Relaxed structures from a DFT study of C on Al's site next to interstitial H in Al2O3 (R-3c)

They can include metastable forms, forms that only their symmetry keeps from distorting, and reference structures, such as a clean host or a free molecule. Many lattices were held, and may come from another functional. Learned potentials proposed many of the starting structures, and made any amorphous part.

A supercell with the defect (75 Al, 1 C, 1 H and 114 O atoms), relaxed in r2SCAN:
191
Lattice="4.7596 10.9917 -4.3321 7.1393 -9.6178 -4.3321 -11.8989 -1.374 -4.3321" pbc="T T T"
Al -0.007 -0.006 -11.069
Al 0.009 -2.757 -10.624
Al -2.385 1.375 -10.59
Al 2.37 1.366 -10.587
O -3.186 -5.46 -9.906
O -0.817 -4.153 -9.906
O -3.133 -2.756 -9.907
O 1.666 -2.86 -9.756
O 4.025 -1.259 -9.751
O 6.203 0.004 -9.758
O -3.088 5.387 -9.756
O -0.737 -1.296 -9.725
O -3.312 0.014 -9.746
O 1.448 -0.011 -9.744
O -0.741 1.241 -9.737
O 4.019 1.269 -9.747
O 1.641 2.849 -9.735
O -3.105 2.861 -9.748
O -0.916 4.103 -9.739
Al -4.686 -5.519 -8.976
Al -0.016 -5.424 -8.975
Al -2.434 -1.427 -8.976
Al 2.378 -1.383 -8.91
Al 7.139 -1.376 -8.913
Al -4.76 2.747 -8.908
Al -0.006 2.717 -8.889
Al 4.752 2.751 -8.905
Al -2.371 6.874 -8.905
H -2.379 -4.123 -8.813
Al -4.756 -8.243 -8.432
Al 2.378 -4.121 -8.432
Al -4.759 -0.004 -8.432
Al -0.017 -0.039 -8.422
Al 4.754 -0.001 -8.426
Al 9.515 -0.012 -8.414
Al -2.377 4.112 -8.422
Al 2.368 4.12 -8.386
Al -4.755 8.248 -8.427
C -2.378 -4.123 -7.771
O -3.842 -9.615 -7.575
O -6.4 -8.35 -7.58
O -1.667 -8.323 -7.574
O -4.015 -6.74 -7.578
O 0.653 -6.703 -7.568
O -6.128 -5.458 -7.569
O 3.293 -5.492 -7.58
O 0.707 -4.231 -7.577
O 5.493 -4.239 -7.576
O -6.372 -2.639 -7.574
O 3.109 -2.644 -7.575
O 7.859 -2.624 -7.619
O -3.827 -1.397 -7.577
O 0.903 -1.406 -7.574
O 5.667 -1.373 -7.582
O 10.46 -1.373 -7.619
O -1.66 -0.207 -7.568
O -6.403 -0.11 -7.575
O 3.098 -0.121 -7.583
O 7.833 -0.074 -7.64
O -4.029 1.474 -7.58
O 0.717 1.457 -7.58
O 5.478 1.492 -7.588
O 10.243 1.484 -7.576
O -1.464 2.721 -7.584
O 3.296 2.744 -7.583
O -6.214 2.752 -7.575
O 8.061 2.756 -7.584
O -4.021 4.006 -7.584
O 0.717 3.99 -7.566
O 5.488 4.015 -7.592
O -6.358 5.618 -7.639
O -1.644 5.605 -7.592
O 3.109 5.602 -7.56
O -3.825 6.875 -7.588
O 0.92 6.871 -7.561
O -6.401 8.144 -7.582
O -1.649 8.139 -7.583
O -4.031 9.743 -7.583
O -1.612 -5.301 -7.425
O -3.782 -4.197 -7.425
O -1.741 -2.87 -7.425
Al 7.133 1.378 -6.751
Al -4.75 5.498 -6.751
Al -7.116 -6.862 -6.742
Al -2.414 -6.883 -6.684
Al 2.362 -6.856 -6.742
Al 0.03 -2.774 -6.684
Al 4.769 -2.753 -6.737
Al -4.751 -2.711 -6.684
Al -2.382 1.349 -6.742
Al -7.139 1.382 -6.737
Al 2.372 1.364 -6.74
Al -0.006 5.49 -6.726
Al 4.769 5.492 -6.726
Al -2.382 9.629 -6.74
Al 9.52 -2.749 -6.645
Al 4.762 -5.503 -6.258
Al -7.139 -1.362 -6.255
Al 2.393 -1.381 -6.255
Al 7.143 -1.364 -6.292
Al -9.529 2.744 -6.292
Al 4.757 2.744 -6.257
Al -4.754 2.752 -6.258
Al -2.38 6.873 -6.257
Al 2.377 -9.61 -6.248
Al -4.752 -5.521 -6.211
Al 0.019 -5.479 -6.21
Al -2.403 -1.368 -6.211
Al -0.005 2.739 -6.248
Al 2.381 6.869 -6.225
Al 7.15 6.868 -6.248
O 4.033 -9.717 -5.424
O 1.639 -8.118 -5.424
O 6.41 -8.141 -5.418
O -0.935 -6.858 -5.419
O 3.835 -6.87 -5.416
O 1.665 -5.595 -5.407
O 6.404 -5.626 -5.413
O -5.469 -4.005 -5.419
O 4.056 -4.012 -5.405
O 1.473 -2.754 -5.403
O -8.048 -2.741 -5.414
O 6.252 -2.74 -5.393
O -10.24 -1.483 -5.419
O -5.49 -1.472 -5.403
O -0.731 -1.506 -5.419
O 4.046 -1.491 -5.412
O -7.87 0.124 -5.412
O -3.126 0.115 -5.407
O 1.652 0.095 -5.415
O 6.404 0.122 -5.424
O -10.446 1.361 -5.425
O -5.693 1.395 -5.405
O -0.927 1.354 -5.424
O 3.838 1.365 -5.419
O -3.106 2.632 -5.416
O 1.656 2.62 -5.427
O 6.406 2.641 -5.418
O -7.891 2.661 -5.392
O -5.469 4.235 -5.414
O -0.74 4.227 -5.424
O 4.036 4.224 -5.424
O -3.294 5.497 -5.418
O 1.451 5.488 -5.425
O 6.229 5.487 -5.423
O -0.738 6.757 -5.424
O 4.042 6.755 -5.425
O 1.649 8.365 -5.425
O 6.423 8.365 -5.426
O 3.843 9.625 -5.424
O -3.128 -5.623 -5.346
O -0.704 -4.022 -5.345
O -3.303 -2.723 -5.346
Al 4.761 -8.246 -4.576
Al 2.41 -4.114 -4.557
Al -9.524 0.006 -4.578
Al -4.781 0.02 -4.557
Al 0.001 -0.011 -4.573
Al 4.769 0.001 -4.578
Al -2.378 4.122 -4.576
Al 2.382 4.121 -4.581
Al 4.76 8.244 -4.581
Al -2.379 -4.123 -4.514
Al 2.388 -6.865 -4.09
Al 0.008 -2.76 -4.054
Al -4.753 -2.737 -4.054
Al 4.803 -2.745 -4.091
Al -7.163 1.408 -4.091
Al -2.387 1.376 -4.09
Al 2.384 1.368 -4.094
Al 0.013 5.496 -4.082
Al 4.754 5.505 -4.081
O 3.136 -5.379 -3.252
O 0.737 -1.268 -3.251
O -1.461 -0.005 -3.261
O 3.316 -0.007 -3.251
O 0.729 1.248 -3.256
O -4.048 1.281 -3.252
O 3.116 2.845 -3.251
O -1.658 2.853 -3.252
O 0.908 4.07 -3.308
O 3.103 5.368 -3.286
O 0.946 -4.124 -3.234
O -1.646 -2.859 -3.228
O 3.14 -2.858 -3.248
O -4.04 -1.243 -3.234
O -6.233 0.024 -3.248
Al -2.38 -1.367 -2.394
Al 2.393 -1.378 -2.408
Al 0 2.738 -2.419
Al 0.005 -0.002 -1.925
